Relaxed surfaces of KMn5Se6O18 (C2/c)

Miller indices refer to the conventional cell with roughly a = 18.1 Å, b = 10.4 Å, c = 9.8 Å, beta = 91.4°. A slab's termination, or an adsorbate's site, needn't be the most stable one. Unless it was free, the lattice is the bulk crystal's, which may come from another functional.

A (001) slab with H2O added as an adsorbate (2 H, 2 K, 10 Mn, 37 O and 12 Se atoms), relaxed in r2SCAN+U with the first 13 atoms held:
63
Lattice="10.2297 0 0 -5.0854 8.8762 0 0 0 28.3378" pbc="T T F"
O 6.95 1.515 7.513
O 3.524 2.154 7.541
O 5.73 4.766 7.521
Mn 5.425 2.782 8.009
Se 7.159 0.614 8.907
Se 2.57 2.48 8.864
Se 6.36 5.398 8.927
O 8.46 1.356 9.7
O 3.797 3.484 9.736
O 4.994 6.066 9.747
O 2.603 1.061 9.773
O 5.739 1.241 9.778
O 6.623 3.899 9.778
Mn -1.611 3.211 10.622
Mn 3.463 5.226 10.577
Mn -0.923 8.794 10.623
K -4.802 8.7 10.675
O -1.312 5.218 10.959
O 0.634 7.47 11.037
O 1.734 4.629 11.077
Mn 5.527 2.77 11.417
O 3.23 6.945 11.417
O -2.362 7.585 11.549
O 0.175 2.559 11.559
Se -2.407 5.948 12.003
Se 1.912 7.915 12.007
Se 1.622 3.229 12.082
O 4.595 4.482 12.241
O 4.342 1.257 12.29
O 7.416 2.641 12.318
O -1.557 5.869 13.533
O 1.506 7.249 13.543
O 1.262 3.994 13.593
Se 3.924 0.558 13.815
Se 8.296 2.512 13.815
Se 4.247 5.241 13.757
O 8.253 0.874 14.216
O 5.705 5.882 14.281
O 2.601 1.522 14.402
Mn 0.342 5.725 14.402
O 5.19 0.996 14.783
O 4.124 3.831 14.753
O 7.205 3.207 14.93
Mn -2.731 5.258 15.202
K -4.652 8.635 15.173
Mn 2.39 3.24 15.251
Mn 1.734 8.585 15.316
O 3.324 7.338 16.027
O 0.875 2.402 16.093
O -0.748 4.58 16.059
O 2.074 4.962 16.116
O -2.6 7.106 16.144
O 0.118 7.23 16.068
H 6.853 2.083 16.242
O 6.929 1.329 16.878
Se -0.477 3.087 16.924
Se -1.3 7.857 16.928
Se 3.319 5.953 16.975
H 6.171 1.395 17.465
Mn 0.457 5.712 17.817
O 0.169 3.731 18.318
O 2.358 6.337 18.281
O -1.08 6.976 18.334

A (001) slab with NH3 added as an adsorbate (3 H, 2 K, 10 Mn, 1 N, 36 O and 12 Se atoms), relaxed in r2SCAN+U with the first 13 atoms held:
64
Lattice="10.2297 0 0 -5.0854 8.8762 0 0 0 28.3378" pbc="T T F"
O 6.95 1.515 7.513
O 3.524 2.154 7.541
O 5.73 4.766 7.521
Mn 5.425 2.782 8.009
Se 7.159 0.614 8.907
Se 2.57 2.48 8.864
Se 6.36 5.398 8.927
O 8.46 1.356 9.7
O 3.797 3.484 9.736
O 4.994 6.066 9.747
O 2.603 1.061 9.773
O 5.739 1.241 9.778
O 6.623 3.899 9.778
Mn -1.613 3.207 10.629
Mn 3.461 5.226 10.575
Mn -0.922 8.802 10.638
K -4.804 8.703 10.659
O -1.315 5.215 10.973
O 0.641 7.48 11.046
O 1.734 4.631 11.077
Mn 5.533 2.769 11.423
O 3.231 6.943 11.427
O 0.181 2.555 11.549
O -2.37 7.591 11.543
Se -2.419 5.953 12
Se 1.919 7.924 12.016
Se 1.621 3.229 12.08
O 4.579 4.472 12.242
O 4.361 1.255 12.315
O 7.419 2.602 12.302
O -1.583 5.89 13.535
O 1.25 3.995 13.59
O 1.503 7.267 13.556
Se 4.221 5.245 13.748
Se 3.938 0.571 13.845
Se 8.278 2.509 13.822
O 8.246 0.871 14.25
O 5.678 5.893 14.263
O 2.595 1.526 14.408
Mn 0.321 5.73 14.378
O 5.182 1.031 14.833
O 4.1 3.846 14.763
O 7.182 3.218 14.892
K -4.653 8.612 15.086
Mn 2.373 3.241 15.25
Mn -2.772 5.236 15.186
Mn 1.728 8.609 15.337
O -0.767 4.561 16.043
O 0.052 7.197 16.026
O 3.346 7.305 16.01
O 0.856 2.387 16.099
O 2.044 4.956 16.128
O -2.664 7.057 16.177
Se -0.497 3.08 16.906
Se -1.346 7.844 16.891
Se 3.296 5.943 16.982
H 6.127 1.611 17.142
N 6.737 0.814 17.308
H 7.63 1.182 17.618
Mn 0.421 5.713 17.788
H 6.367 0.267 18.079
O 0.124 3.729 18.313
O 2.311 6.379 18.264
O -1.071 7.019 18.329

A (001) slab with NH3 added as an adsorbate (3 H, 2 K, 10 Mn, 1 N, 36 O and 12 Se atoms), relaxed in r2SCAN+U with the first 13 atoms held:
64
Lattice="10.2297 0 0 -5.0854 8.8762 0 0 0 28.3378" pbc="T T F"
O 6.95 1.515 7.513
O 3.524 2.154 7.541
O 5.73 4.766 7.521
Mn 5.425 2.782 8.009
Se 7.159 0.614 8.907
Se 2.57 2.48 8.864
Se 6.36 5.398 8.927
O 8.46 1.356 9.7
O 3.797 3.484 9.736
O 4.994 6.066 9.747
O 2.603 1.061 9.773
O 5.739 1.241 9.778
O 6.623 3.899 9.778
Mn -1.614 3.21 10.636
Mn 3.462 5.222 10.569
Mn -0.939 8.792 10.64
K -4.804 8.702 10.661
O -1.335 5.206 11.044
O 0.629 7.45 10.953
O 1.736 4.627 11.077
Mn 5.528 2.771 11.421
O 3.217 6.944 11.4
O 0.187 2.551 11.552
O -2.375 7.594 11.585
Se -2.46 5.953 12.049
Se 1.878 7.899 11.952
Se 1.625 3.226 12.083
O 4.579 4.485 12.243
O 4.398 1.231 12.333
O 7.412 2.577 12.281
O 1.429 7.214 13.479
O 1.255 3.992 13.595
O -1.666 5.874 13.594
Se 4.204 5.257 13.746
Se 8.244 2.507 13.816
Se 3.925 0.553 13.851
O 8.204 0.854 14.245
O 5.634 5.943 14.278
O 2.612 1.547 14.393
Mn 0.238 5.694 14.352
O 4.111 3.857 14.763
O 5.17 0.973 14.874
O 7.144 3.214 14.855
K -4.665 8.668 15.069
Mn 1.685 8.531 15.162
Mn 2.392 3.252 15.257
Mn -2.884 5.246 15.355
O -0.726 4.545 16.002
O -2.552 7.31 16.026
O 0.895 2.383 16.115
O 2.071 4.972 16.147
O 0.152 7.219 16.08
O 3.247 7.413 16.06
Se -0.509 3.052 16.858
Se -1.26 7.883 16.932
Se 3.273 6.009 16.986
N 6.793 4.873 17.514
H 6.814 3.898 17.79
H 5.89 5.23 17.804
Mn 0.435 5.655 17.764
H -2.735 5.383 18.054
O 0.034 3.69 18.303
O 2.311 6.338 18.308
O -1.19 6.828 18.253

A (001) slab with NH3 added as an adsorbate (3 H, 2 K, 10 Mn, 1 N, 36 O and 12 Se atoms), relaxed in r2SCAN+U with the first 13 atoms held:
64
Lattice="10.2297 0 0 -5.0854 8.8762 0 0 0 28.3378" pbc="T T F"
O 6.95 1.515 7.513
O 3.524 2.154 7.541
O 5.73 4.766 7.521
Mn 5.425 2.782 8.009
Se 7.159 0.614 8.907
Se 2.57 2.48 8.864
Se 6.36 5.398 8.927
O 8.46 1.356 9.7
O 3.797 3.484 9.736
O 4.994 6.066 9.747
O 2.603 1.061 9.773
O 5.739 1.241 9.778
O 6.623 3.899 9.778
Mn -1.611 3.209 10.627
Mn 3.463 5.223 10.571
Mn -0.927 8.804 10.637
K -4.8 8.702 10.663
O -1.314 5.215 10.979
O 0.634 7.463 10.988
O 1.737 4.631 11.079
Mn 5.532 2.772 11.422
O 3.224 6.944 11.411
O 0.181 2.554 11.547
O -2.361 7.593 11.558
Se -2.405 5.956 12.019
Se 1.894 7.903 11.98
Se 1.617 3.231 12.086
O 4.601 4.492 12.237
O 4.365 1.254 12.328
O 7.419 2.577 12.286
O -1.562 5.895 13.548
O 1.458 7.224 13.51
O 1.238 3.992 13.594
Se 4.216 5.248 13.744
Se 8.248 2.524 13.822
Se 3.937 0.573 13.857
O 8.196 0.889 14.291
O 5.647 5.926 14.294
O 2.604 1.528 14.429
Mn 0.317 5.704 14.476
O 4.098 3.84 14.741
O 5.2 1.024 14.84
O 7.138 3.271 14.839
Mn 2.37 3.255 15.25
Mn -2.777 5.274 15.194
Mn 1.667 8.553 15.191
K -4.68 8.651 15.153
O 0.848 2.423 16.101
O -0.805 4.58 16.057
O 2.034 4.992 16.083
O -2.619 7.114 16.137
O 0.105 7.254 16.08
O 3.212 7.423 16.069
Se -0.539 3.092 16.884
Se 3.263 5.977 16.932
Se -1.314 7.879 16.906
Mn 0.405 5.709 18.211
O 0.055 3.674 18.335
O 2.382 6.287 18.317
O -1.146 7.04 18.352
N 0.42 5.715 20.473
H 0.237 4.787 20.836
H 1.316 6.025 20.827
H -0.298 6.341 20.817

A (001) slab with NH3 added as an adsorbate (3 H, 2 K, 10 Mn, 1 N, 36 O and 12 Se atoms), relaxed in r2SCAN+U with the first 13 atoms held:
64
Lattice="10.2297 0 0 -5.0854 8.8762 0 0 0 28.3378" pbc="T T F"
O 6.95 1.515 7.513
O 3.524 2.154 7.541
O 5.73 4.766 7.521
Mn 5.425 2.782 8.009
Se 7.159 0.614 8.907
Se 2.57 2.48 8.864
Se 6.36 5.398 8.927
O 8.46 1.356 9.7
O 3.797 3.484 9.736
O 4.994 6.066 9.747
O 2.603 1.061 9.773
O 5.739 1.241 9.778
O 6.623 3.899 9.778
Mn -1.609 3.208 10.629
Mn 3.462 5.226 10.575
Mn -0.924 8.8 10.636
K -4.805 8.703 10.658
O -1.316 5.221 10.963
O 0.634 7.475 11.038
O 1.734 4.631 11.08
Mn 5.537 2.772 11.421
O 3.231 6.946 11.414
O -2.371 7.592 11.549
O 0.183 2.559 11.559
Se -2.427 5.952 11.989
Se 1.915 7.922 12.004
Se 1.626 3.231 12.085
O 4.571 4.468 12.243
O 4.366 1.255 12.311
O 7.423 2.616 12.308
O -1.596 5.876 13.528
O 1.505 7.257 13.537
O 1.261 3.999 13.598
Se 4.227 5.25 13.748
Se 3.954 0.576 13.845
Se 8.288 2.504 13.823
O 8.257 0.859 14.229
O 5.691 5.889 14.249
Mn 0.31 5.737 14.339
O 2.614 1.534 14.411
O 5.21 1.031 14.819
O 4.109 3.859 14.774
O 7.198 3.197 14.91
K -4.632 8.611 15.084
Mn -2.77 5.221 15.187
Mn 2.384 3.245 15.262
Mn 1.743 8.604 15.322
O -0.756 4.554 16.045
O 0.058 7.19 15.988
O 3.361 7.294 15.985
O 0.867 2.381 16.101
O 2.063 4.944 16.169
O -2.654 7.035 16.187
Se -0.492 3.071 16.906
Se -1.33 7.837 16.872
Se 3.31 5.956 16.993
H 6.282 1.629 17.184
N 6.791 0.762 17.329
H 7.703 1.004 17.697
Mn 0.439 5.695 17.758
H 6.328 0.221 18.053
O 0.123 3.72 18.315
O 2.312 6.426 18.251
O -1.025 7.035 18.313

A (001) slab with NH3 added as an adsorbate (3 H, 2 K, 10 Mn, 1 N, 36 O and 12 Se atoms), relaxed in r2SCAN+U with the first 13 atoms held:
64
Lattice="10.2297 0 0 -5.0854 8.8762 0 0 0 28.3378" pbc="T T F"
O 6.95 1.515 7.513
O 3.524 2.154 7.541
O 5.73 4.766 7.521
Mn 5.425 2.782 8.009
Se 7.159 0.614 8.907
Se 2.57 2.48 8.864
Se 6.36 5.398 8.927
O 8.46 1.356 9.7
O 3.797 3.484 9.736
O 4.994 6.066 9.747
O 2.603 1.061 9.773
O 5.739 1.241 9.778
O 6.623 3.899 9.778
Mn -1.598 3.208 10.629
Mn 3.457 5.222 10.568
Mn -0.925 8.807 10.638
K -4.801 8.705 10.661
O -1.317 5.22 10.97
O 0.632 7.456 10.968
O 1.743 4.621 11.09
Mn 5.529 2.778 11.419
O 3.218 6.948 11.401
O 0.184 2.55 11.566
O -2.362 7.597 11.56
Se -2.419 5.955 12.001
Se 1.886 7.907 11.96
Se 1.628 3.22 12.107
O 4.588 4.493 12.23
O 7.418 2.608 12.29
O 4.422 1.225 12.352
O -1.586 5.875 13.538
O 1.443 7.232 13.493
O 1.263 3.977 13.606
Se 4.196 5.259 13.731
Se 8.243 2.522 13.824
Se 3.929 0.544 13.862
O 8.177 0.88 14.257
O 5.633 5.943 14.268
O 2.606 1.505 14.387
Mn 0.315 5.67 14.393
O 4.104 3.868 14.739
O 5.157 1.002 14.913
O 7.132 3.249 14.86
K -4.689 8.654 15.097
Mn -2.804 5.26 15.175
Mn 1.656 8.545 15.174
Mn 2.434 3.223 15.372
O 0.82 2.395 16.056
O -0.801 4.563 16.057
O 2.023 5.064 16.084
O -2.665 7.091 16.139
O 0.063 7.218 16.05
O 3.216 7.486 16.086
H 4.42 2.002 16.596
Se -0.529 3.061 16.892
Se -1.355 7.815 16.926
Se 3.24 6.047 16.962
N 3.714 2.533 17.109
H 4.199 3.26 17.622
H 3.276 1.926 17.792
Mn 0.417 5.673 17.795
O 0.128 3.685 18.295
O 2.301 6.344 18.308
O -1.136 6.91 18.318

A (001) slab (2 K, 10 Mn, 36 O and 12 Se atoms), relaxed in r2SCAN+U with the first 13 atoms held:
60
Lattice="10.2297 0 0 -5.0854 8.8762 0 0 0 28.3378" pbc="T T F"
O 6.95 1.515 7.513
O 3.524 2.154 7.541
O 5.73 4.766 7.521
Mn 5.425 2.782 8.009
Se 7.159 0.614 8.907
Se 2.57 2.48 8.864
Se 6.36 5.398 8.927
O 8.46 1.356 9.7
O 3.797 3.484 9.736
O 4.994 6.066 9.747
O 2.603 1.061 9.773
O 5.739 1.241 9.778
O 6.623 3.899 9.778
Mn -1.611 3.207 10.628
Mn 3.464 5.222 10.573
Mn -0.928 8.806 10.639
K -4.802 8.702 10.665
O -1.318 5.214 10.981
O 0.633 7.463 10.983
O 1.739 4.628 11.081
Mn 5.533 2.773 11.427
O 3.223 6.946 11.404
O 0.184 2.553 11.546
O -2.366 7.593 11.551
Se -2.422 5.955 12.007
Se 1.895 7.907 11.97
Se 1.622 3.226 12.085
O 4.59 4.488 12.243
O 4.375 1.248 12.334
O 7.422 2.585 12.29
O -1.588 5.891 13.541
O 1.46 7.228 13.5
O 1.245 3.989 13.593
Se 8.255 2.52 13.824
Se 4.213 5.251 13.751
Se 3.94 0.569 13.864
O 8.2 0.883 14.281
O 5.651 5.924 14.288
O 2.612 1.531 14.43
Mn 0.3 5.703 14.404
O 4.096 3.849 14.756
O 5.202 1.012 14.851
O 7.152 3.262 14.85
Mn -2.784 5.268 15.205
Mn 1.679 8.545 15.194
K -4.677 8.652 15.169
Mn 2.371 3.254 15.265
O -0.789 4.575 16.049
O 0.841 2.41 16.088
O 2.04 4.991 16.107
O -2.625 7.119 16.132
O 0.098 7.233 16.056
O 3.236 7.413 16.059
Se -0.526 3.079 16.905
Se -1.324 7.859 16.926
Se 3.27 5.997 16.973
Mn 0.418 5.696 17.822
O 0.101 3.714 18.31
O 2.317 6.33 18.296
O -1.115 6.955 18.318
